Relaxed structures from a DFT study of Pt(MeCp)Me3 adsorbed on fluorinated α-Al2O3(0001), with 15.3 bridging F per nm²

They can include metastable forms and reference structures, such as a clean host or a free molecule. Learned potentials proposed many of the starting structures, and made any amorphous part.

The free adsorbate (C9H16Pt), relaxed in r2SCAN+rVV10:
26
C9H16Pt
Pt 0.309 0.168 -0.375
C -1.711 -0.986 -0.352
C -1.589 -0.337 0.913
C -1.517 -1.01 2.241
C -1.568 1.065 0.68
C -1.701 1.287 -0.731
C -1.792 0.025 -1.361
H -1.774 -2.052 -0.509
H -1.031 -0.374 2.98
H -0.965 -1.948 2.181
H -2.522 -1.238 2.607
H -1.494 1.827 1.441
H -1.724 2.246 -1.223
H -1.886 -0.146 -2.422
C 1.671 -0.722 0.881
H 1.449 -0.409 1.904
H 2.696 -0.441 0.641
H 1.573 -1.807 0.801
C 1.647 1.733 -0.446
H 1.708 2.2 0.538
H 1.293 2.463 -1.176
H 2.64 1.395 -0.74
C 1.428 -0.625 -1.909
H 1.397 0.051 -2.765
H 2.466 -0.774 -1.613
H 0.997 -1.588 -2.189

A slab (Al42C9F42H16O42Pt), relaxed in r2SCAN+rVV10 with the first 28 atoms held:
152
Lattice="12.5758 0 0 -6.2879 10.891 0 0 0 27" pbc="T T F"
F 10.91 0.639 5
F 1.387 1.123 5.001
F 3.873 1.349 5.001
F 6.419 2.195 5.001
F 9.472 2.679 5
F -0.618 2.905 5
F 1.928 3.751 5
F 4.981 4.235 5
F 7.466 4.461 5
F -2.563 5.307 5
F 0.489 5.791 5
F 2.975 6.017 5
F 5.521 6.863 5
F -4.002 7.347 5
F -1.516 7.573 5
F 1.03 8.419 5.001
F 4.082 8.903 5
F 6.568 9.129 5
F -3.462 9.975 5
F -0.409 10.459 5
F 2.077 10.684 5
Al 5.391 1.038 5.824
Al 0.899 2.593 5.824
Al 8.984 4.149 5.824
Al 4.492 5.705 5.824
Al 0.001 7.261 5.824
Al -4.49 8.817 5.824
Al 3.594 10.373 5.824
Al 2.696 0.519 6.153
Al 10.78 2.074 6.152
Al 6.289 3.631 6.152
Al 1.797 5.186 6.152
Al -2.694 6.742 6.152
Al 5.39 8.298 6.152
Al 0.899 9.854 6.153
O 4.28 0.076 7.066
O 6.778 0.556 7.065
O 9.605 0.924 7.065
O -0.212 1.632 7.066
O 2.287 2.112 7.066
O 5.113 2.48 7.065
O 7.873 3.188 7.066
O 10.371 3.668 7.066
O 0.622 4.035 7.066
O 3.381 4.744 7.065
O 5.88 5.224 7.065
O 8.707 5.592 7.066
O -1.11 6.299 7.066
O 1.388 6.779 7.065
O 4.215 7.147 7.065
O 6.975 7.856 7.066
O -3.103 8.335 7.066
O -0.277 8.703 7.066
O 2.483 9.411 7.065
O 4.982 9.891 7.065
O -4.767 10.259 7.066
Al 0.001 0 7.88
Al 8.085 1.555 7.881
Al 3.594 3.112 7.88
Al -0.897 4.668 7.88
Al 7.187 6.224 7.88
Al 2.695 7.779 7.881
Al -1.796 9.335 7.883
Al 5.39 1.036 8.426
Al 0.9 2.593 8.425
Al 8.983 4.149 8.425
Al 4.491 5.706 8.425
Al 0 7.261 8.426
Al -4.49 8.816 8.426
Al 3.594 10.371 8.425
O 8.363 0.113 9.24
O 11.189 0.482 9.24
O 1.113 0.961 9.241
O 3.87 1.669 9.242
O 6.697 2.039 9.239
O 9.197 2.518 9.242
O -0.621 3.225 9.241
O 2.205 3.594 9.242
O 4.704 4.074 9.239
O 7.463 4.781 9.24
O -2.286 5.149 9.243
O 0.214 5.628 9.242
O 2.972 6.335 9.241
O 5.799 6.706 9.242
O 8.299 7.184 9.243
O -1.52 7.891 9.243
O 1.307 8.261 9.239
O 3.809 8.739 9.24
O 6.565 9.447 9.242
O -3.184 9.817 9.243
O -0.684 10.295 9.241
Al 2.697 0.518 10.165
Al 10.781 2.075 10.156
Al 6.286 3.632 10.156
Al 1.797 5.187 10.163
Al -2.694 6.742 10.164
Al 5.39 8.298 10.164
Al 0.899 9.852 10.163
Al 0.002 -0.001 10.474
Al 8.083 1.553 10.477
Al 3.592 3.112 10.476
Al -0.897 4.669 10.475
Al 7.187 6.224 10.476
Al 2.696 7.778 10.476
Al -1.795 9.336 10.48
F 7.055 0.398 11.303
F 9.602 1.247 11.31
F -0.483 1.47 11.306
F 2.564 1.957 11.311
F 5.109 2.802 11.305
F 7.597 3.027 11.304
F -1.925 3.512 11.312
F 0.616 4.353 11.312
F 3.108 4.58 11.311
F 6.159 5.068 11.311
F 8.7 5.906 11.312
F -1.385 6.134 11.312
F 1.666 6.624 11.31
F 4.211 7.465 11.31
F 6.701 7.692 11.311
F -2.825 8.179 11.312
F -0.28 9.019 11.311
F 2.213 9.248 11.301
F 5.259 9.739 11.311
F -4.773 10.578 11.312
F -2.281 10.805 11.311
H 8.95 3.405 13.264
H 5.976 1.713 13.389
H 2.748 10.773 13.396
H 10.935 1.345 13.64
H 5.881 0.023 13.921
H 1.404 9.813 14.044
C 6.013 1.053 14.255
C 8.883 3.194 14.318
C 2.212 10.497 14.305
H -0.719 2.656 14.368
C 11.112 1.882 14.572
H 5.204 1.309 14.942
H 6.975 4.2 14.922
H 2.898 9.992 14.989
C 9.855 2.489 15.093
Pt 7.817 1.32 15.214
C 7.855 3.642 15.206
H 11.541 1.184 15.292
H 0.247 10.063 16.11
C 9.414 2.489 16.444
C 8.177 3.211 16.514
C 7.018 0.018 16.598
H 6.279 0.55 17.199
H 1.53 10.541 17.242
H 9.939 2.04 17.274
H 7.596 3.393 17.405

A slab (Al42C9F42H16O42Pt), relaxed in r2SCAN+rVV10 with the first 28 atoms held:
152
Lattice="12.5758 0 0 -6.2879 10.891 0 0 0 27" pbc="T T F"
F 10.91 0.639 5
F 1.387 1.123 5.001
F 3.873 1.349 5.001
F 6.419 2.195 5.001
F 9.472 2.679 5
F -0.618 2.905 5
F 1.928 3.751 5
F 4.981 4.235 5
F 7.466 4.461 5
F -2.563 5.307 5
F 0.489 5.791 5
F 2.975 6.017 5
F 5.521 6.863 5
F -4.002 7.347 5
F -1.516 7.573 5
F 1.03 8.419 5.001
F 4.082 8.903 5
F 6.568 9.129 5
F -3.462 9.975 5
F -0.409 10.459 5
F 2.077 10.684 5
Al 5.391 1.038 5.824
Al 0.899 2.593 5.824
Al 8.984 4.149 5.824
Al 4.492 5.705 5.824
Al 0.001 7.261 5.824
Al -4.49 8.817 5.824
Al 3.594 10.373 5.824
Al 2.696 0.519 6.153
Al 10.78 2.074 6.152
Al 6.289 3.631 6.153
Al 1.798 5.186 6.152
Al -2.694 6.742 6.152
Al 5.39 8.298 6.152
Al 0.899 9.854 6.153
O 4.28 0.076 7.066
O 6.779 0.556 7.066
O 9.605 0.924 7.066
O -0.212 1.632 7.066
O 2.287 2.112 7.066
O 5.114 2.48 7.066
O 7.874 3.188 7.066
O 10.372 3.668 7.065
O 0.622 4.035 7.065
O 3.381 4.744 7.065
O 5.88 5.224 7.066
O 8.707 5.592 7.066
O -1.11 6.3 7.065
O 1.389 6.78 7.066
O 4.215 7.148 7.066
O 6.975 7.856 7.066
O -3.103 8.336 7.066
O -0.276 8.703 7.066
O 2.484 9.412 7.066
O 4.982 9.891 7.066
O -4.768 10.259 7.066
Al 0.001 0 7.881
Al 8.085 1.556 7.882
Al 3.594 3.112 7.882
Al -0.897 4.668 7.878
Al 7.187 6.224 7.882
Al 2.696 7.78 7.882
Al -1.796 9.336 7.881
Al 5.391 1.038 8.426
Al 0.899 2.592 8.425
Al 8.984 4.149 8.425
Al 4.493 5.705 8.425
Al 0.001 7.262 8.425
Al -4.491 8.816 8.426
Al 3.594 10.372 8.427
O 8.363 0.112 9.243
O 11.189 0.482 9.243
O 1.113 0.961 9.243
O 3.869 1.668 9.241
O 6.701 2.038 9.239
O 9.199 2.518 9.242
O -0.621 3.224 9.241
O 2.206 3.593 9.24
O 4.706 4.073 9.239
O 7.465 4.781 9.241
O -2.286 5.15 9.242
O 0.214 5.628 9.239
O 2.972 6.337 9.24
O 5.799 6.706 9.242
O 8.299 7.185 9.243
O -1.519 7.892 9.242
O 1.307 8.262 9.243
O 3.807 8.74 9.243
O 6.565 9.447 9.243
O -3.184 9.817 9.243
O -0.684 10.296 9.243
Al 2.696 0.519 10.162
Al 10.78 2.075 10.163
Al 6.292 3.63 10.161
Al 1.8 5.186 10.155
Al -2.695 6.743 10.162
Al 5.39 8.297 10.166
Al 0.9 9.854 10.165
Al 8.086 1.556 10.478
Al 3.598 3.112 10.479
Al -0.898 4.669 10.472
Al 7.186 6.222 10.478
Al 2.695 7.779 10.479
Al -1.795 9.336 10.477
Al -6.288 10.889 10.476
F 7.057 0.402 11.311
F 9.602 1.244 11.311
F -0.482 1.47 11.31
F 2.565 1.958 11.312
F 5.118 2.786 11.294
F 7.604 3.027 11.308
F -1.92 3.514 11.315
F 0.619 4.352 11.303
F 3.109 4.582 11.304
F 6.157 5.066 11.31
F 8.703 5.91 11.312
F -1.381 6.137 11.309
F 1.659 6.622 11.305
F 4.21 7.463 11.311
F 6.702 7.691 11.312
F -2.824 8.181 11.312
F -0.282 9.022 11.312
F 2.209 9.247 11.313
F 5.26 9.736 11.312
F -4.773 10.581 11.314
F -2.283 10.804 11.313
H 0.864 2.758 13.143
H 2.822 5.759 13.494
H 0.195 5.597 13.587
H 4.105 2.495 13.674
H 4.865 4.094 13.849
H -1.349 4.854 14.008
C 0.895 2.869 14.214
C 4.379 3.277 14.385
C -0.369 5.14 14.402
C 3.039 5.772 14.563
H 4.075 6.076 14.711
H 1.942 1.007 14.89
C 0.338 3.952 14.961
C 1.445 1.931 15.145
H 5.081 2.86 15.109
H 2.384 6.488 15.064
H -0.526 5.898 15.169
Pt 2.659 3.901 15.328
C 0.568 3.691 16.34
C 1.248 2.433 16.451
H 4.855 4.865 16.475
C 3.909 4.486 16.859
H 0.254 4.321 17.158
H 1.556 1.958 17.369
H 3.422 5.269 17.443
H 4.107 3.623 17.498

A slab (Al42C9F42H16O42Pt), relaxed in r2SCAN+rVV10 with the first 28 atoms held:
152
Lattice="12.5758 0 0 -6.2879 10.891 0 0 0 27" pbc="T T F"
F 10.91 0.639 5
F 1.387 1.123 5.001
F 3.873 1.349 5.001
F 6.419 2.195 5.001
F 9.472 2.679 5
F -0.618 2.905 5
F 1.928 3.751 5
F 4.981 4.235 5
F 7.466 4.461 5
F -2.563 5.307 5
F 0.489 5.791 5
F 2.975 6.017 5
F 5.521 6.863 5
F -4.002 7.347 5
F -1.516 7.573 5
F 1.03 8.419 5.001
F 4.082 8.903 5
F 6.568 9.129 5
F -3.462 9.975 5
F -0.409 10.459 5
F 2.077 10.684 5
Al 5.391 1.038 5.824
Al 0.899 2.593 5.824
Al 8.984 4.149 5.824
Al 4.492 5.705 5.824
Al 0.001 7.261 5.824
Al -4.49 8.817 5.824
Al 3.594 10.373 5.824
Al 2.696 0.519 6.154
Al 10.78 2.074 6.153
Al 6.289 3.63 6.153
Al 1.797 5.186 6.153
Al -2.694 6.742 6.152
Al 5.391 8.299 6.152
Al 0.899 9.854 6.153
O 4.28 0.077 7.066
O 6.778 0.556 7.066
O 9.605 0.924 7.067
O -0.212 1.632 7.066
O 2.287 2.112 7.067
O 5.114 2.48 7.067
O 7.873 3.188 7.066
O 10.371 3.668 7.066
O 0.622 4.036 7.066
O 3.382 4.744 7.066
O 5.88 5.224 7.066
O 8.707 5.591 7.066
O -1.11 6.3 7.066
O 1.388 6.779 7.065
O 4.215 7.147 7.066
O 6.975 7.856 7.065
O -3.103 8.335 7.066
O -0.277 8.703 7.066
O 2.483 9.412 7.066
O 4.982 9.892 7.066
O -4.767 10.259 7.066
Al 0.001 0.001 7.885
Al 8.086 1.556 7.883
Al 3.594 3.112 7.882
Al -0.897 4.667 7.882
Al 7.187 6.224 7.878
Al 2.695 7.78 7.879
Al -1.796 9.336 7.882
Al 5.391 1.037 8.426
Al 0.899 2.593 8.427
Al 8.984 4.148 8.426
Al 4.492 5.705 8.425
Al 0 7.261 8.425
Al -4.49 8.818 8.426
Al 3.594 10.373 8.427
O 8.362 0.113 9.242
O 11.189 0.482 9.244
O 1.112 0.962 9.242
O 3.871 1.67 9.242
O 6.697 2.038 9.243
O 9.197 2.517 9.244
O -0.621 3.224 9.244
O 2.206 3.595 9.244
O 4.706 4.074 9.243
O 7.463 4.779 9.241
O -2.285 5.149 9.242
O 0.214 5.629 9.243
O 2.971 6.336 9.241
O 5.799 6.705 9.241
O 8.299 7.184 9.241
O -1.519 7.892 9.243
O 1.306 8.261 9.24
O 3.807 8.74 9.24
O 6.566 9.447 9.242
O -3.183 9.817 9.241
O -0.684 10.296 9.242
Al 2.696 0.52 10.163
Al 10.781 2.073 10.167
Al 6.289 3.628 10.162
Al 1.797 5.187 10.164
Al -2.692 6.742 10.161
Al 5.39 8.299 10.16
Al 0.897 9.855 10.163
Al 8.086 1.555 10.48
Al 3.594 3.112 10.479
Al -0.897 4.667 10.477
Al 7.189 6.222 10.471
Al 2.693 7.78 10.472
Al -1.797 9.335 10.478
Al -6.286 10.89 10.483
F 7.055 0.401 11.311
F 9.601 1.242 11.313
F -0.484 1.468 11.314
F 2.565 1.958 11.312
F 5.109 2.801 11.312
F 7.599 3.025 11.312
F -1.926 3.514 11.313
F 0.618 4.356 11.313
F 3.111 4.583 11.313
F 6.16 5.07 11.313
F 8.704 5.905 11.305
F -1.383 6.136 11.312
F 1.669 6.625 11.313
F 4.208 7.463 11.306
F 6.7 7.686 11.311
F -2.827 8.179 11.312
F -0.282 9.02 11.311
F 2.207 9.248 11.306
F 5.258 9.731 11.305
F -4.766 10.575 11.303
F -2.28 10.805 11.31
H 4.964 6.274 13.324
H 7.059 9.138 13.382
H 3.577 9.285 13.442
H 7.879 6.997 13.62
H 7.793 5.286 14.033
H 4.382 10.763 14.002
H -6.077 10.687 14.051
C 6.806 9.67 14.3
C 3.949 9.813 14.319
C 7.704 6.298 14.44
C 5.108 6.467 14.375
H -4.889 9.72 14.944
H 3.123 10.014 15.004
C 6.362 6.499 15.058
H 3.015 6.694 15.142
H 8.498 6.439 15.172
C 4.075 6.668 15.345
Pt 5.33 8.615 15.264
H 11.764 0.227 16.144
C 6.1 6.743 16.433
C 4.681 6.839 16.612
C 5.41 10.149 16.638
H 6.848 6.81 17.209
H 4.507 10.125 17.25
H 6.286 10.012 17.273
H 4.167 7.009 17.545

A slab (Al42C9F42H16O42Pt), relaxed in r2SCAN+rVV10 with the first 28 atoms held:
152
Lattice="12.5758 0 0 -6.2879 10.891 0 0 0 27" pbc="T T F"
F 10.91 0.639 5
F 1.387 1.123 5.001
F 3.873 1.349 5.001
F 6.419 2.195 5.001
F 9.472 2.679 5
F -0.618 2.905 5
F 1.928 3.751 5
F 4.981 4.235 5
F 7.466 4.461 5
F -2.563 5.307 5
F 0.489 5.791 5
F 2.975 6.017 5
F 5.521 6.863 5
F -4.002 7.347 5
F -1.516 7.573 5
F 1.03 8.419 5.001
F 4.082 8.903 5
F 6.568 9.129 5
F -3.462 9.975 5
F -0.409 10.459 5
F 2.077 10.684 5
Al 5.391 1.038 5.824
Al 0.899 2.593 5.824
Al 8.984 4.149 5.824
Al 4.492 5.705 5.824
Al 0.001 7.261 5.824
Al -4.49 8.817 5.824
Al 3.594 10.373 5.824
Al 2.696 0.519 6.153
Al 10.78 2.075 6.152
Al 6.289 3.631 6.153
Al 1.797 5.186 6.152
Al -2.694 6.742 6.152
Al 5.391 8.298 6.152
Al 0.899 9.854 6.152
O 4.28 0.076 7.066
O 6.778 0.556 7.066
O 9.604 0.924 7.066
O -0.211 1.632 7.066
O 2.287 2.112 7.066
O 5.113 2.48 7.066
O 7.873 3.188 7.066
O 10.371 3.667 7.065
O 0.622 4.036 7.066
O 3.381 4.744 7.065
O 5.88 5.223 7.065
O 8.706 5.591 7.066
O -1.109 6.3 7.065
O 1.389 6.78 7.066
O 4.215 7.147 7.065
O 6.975 7.856 7.065
O -3.102 8.336 7.065
O -0.276 8.704 7.066
O 2.483 9.412 7.066
O 4.981 9.892 7.065
O -4.767 10.259 7.065
Al 0.001 0 7.881
Al 8.085 1.556 7.881
Al 3.594 3.112 7.88
Al -0.898 4.668 7.88
Al 7.186 6.224 7.884
Al 2.696 7.78 7.88
Al -1.796 9.335 7.88
Al 5.391 1.037 8.425
Al 0.899 2.593 8.425
Al 8.983 4.15 8.426
Al 4.493 5.705 8.425
Al 0.002 7.261 8.425
Al -4.491 8.816 8.425
Al 3.594 10.373 8.425
O 8.362 0.113 9.242
O 11.188 0.484 9.241
O 1.113 0.962 9.242
O 3.87 1.667 9.242
O 6.697 2.038 9.242
O 9.197 2.518 9.242
O -0.62 3.224 9.242
O 2.206 3.594 9.242
O 4.705 4.071 9.24
O 7.463 4.78 9.242
O -2.283 5.15 9.239
O 0.216 5.629 9.241
O 2.972 6.336 9.241
O 5.799 6.704 9.239
O 8.3 7.184 9.239
O -1.518 7.892 9.24
O 1.308 8.262 9.243
O 3.807 8.74 9.24
O 6.564 9.451 9.238
O -3.184 9.817 9.242
O -0.684 10.296 9.242
Al 2.695 0.517 10.163
Al 10.78 2.075 10.163
Al 6.288 3.631 10.16
Al 1.798 5.187 10.161
Al -2.693 6.742 10.159
Al 5.392 8.299 10.159
Al 0.899 9.854 10.163
Al 0 -0.001 10.476
Al 8.085 1.557 10.476
Al 3.594 3.109 10.474
Al -0.896 4.668 10.475
Al 7.189 6.225 10.483
Al 2.697 7.78 10.475
Al -1.796 9.335 10.475
F 7.057 0.401 11.312
F 9.599 1.244 11.312
F -0.485 1.468 11.311
F 2.566 1.956 11.312
F 5.108 2.8 11.311
F 7.598 3.025 11.312
F -1.925 3.514 11.311
F 0.619 4.355 11.31
F 3.109 4.579 11.31
F 6.151 5.069 11.307
F 8.71 5.9 11.301
F -1.381 6.137 11.31
F 1.671 6.624 11.313
F 4.212 7.466 11.309
F 6.707 7.705 11.287
F -2.823 8.178 11.31
F -0.281 9.022 11.311
F 2.211 9.247 11.312
F 5.254 9.739 11.306
F -4.774 10.578 11.311
F -2.283 10.802 11.312
H 4.338 5.695 13.283
H 7.439 5.252 14.137
H -3.4 7.32 14.067
C 8.101 7.399 14.12
H -4.813 9.601 14.148
C 7.184 6.301 14.177
C 5.86 6.837 14.245
C 7.358 8.601 14.172
C 4.598 6.046 14.284
C 5.968 8.254 14.256
H 5.14 8.945 14.29
H 3.768 6.648 14.655
H 4.697 5.17 14.927
Pt 7.031 7.479 16.184
H 9.023 5.973 16.96
H -5.085 9.87 17.149
H 4.801 6.637 17.249
H 6.064 5.389 17.437
C -3.967 6.896 17.37
H -3.204 7.676 17.361
C 5.845 6.456 17.515
C 6.854 9.055 17.498
H 5.815 9.387 17.523
H 8.294 6.718 18.398
H 6.008 6.778 18.543
H 7.162 8.774 18.504
